Relaxed structures from a DFT study of the gas-phase reaction HfCpCl3 + Si(CH3)(OSiH3)3 → Hf(CH3)Cl3 + Si(OSiH3)3(cyclo[CHCHCHCHCH]); second reactant: a molecular model of a methyl, surface modeled: a low-k organosilicate

They can include metastable forms and fragments. Learned potentials proposed many of the starting structures.

The products' complex (6 C, 3 Cl, 17 H, 1 Hf, 3 O and 4 Si atoms, singlet), relaxed in ωB97X-D3(BJ):
34
pbc="F F F"
Hf 0.243 1.448 2.674
C 0.397 1.004 -2.608
H 1.239 1.692 -2.519
C 0.21 0.061 -3.566
H 0.89 -0.157 -4.392
C -1.057 -0.621 -3.326
H -1.464 -1.421 -3.947
C -1.648 -0.093 -2.221
H -2.614 -0.381 -1.802
C -0.732 0.931 -1.63
H -1.176 1.886 -1.308
Cl 2.235 2.607 3.144
Cl -1.08 3.067 1.385
Cl -1.009 1.539 4.657
C 0.928 -0.646 3.056
H 0.071 -1.285 3.331
H 1.48 -1.162 2.253
H 1.592 -0.606 3.939
Si 0.001 0.131 -0.119
O 1.2 1.039 0.573
Si 2.863 1.051 0.28
H 3.552 0.337 1.369
H 3.046 0.339 -1.006
H 3.286 2.458 0.153
O 0.591 -1.332 -0.405
Si 0.173 -2.846 -0.909
H 0.866 -3.815 -0.028
H 0.609 -3.037 -2.311
H -1.296 -3.02 -0.798
O -1.066 0.126 1.144
Si -2.747 0.186 1.221
H -3.27 1.091 0.178
H -3.217 -1.196 0.958
H -3.097 0.625 2.582
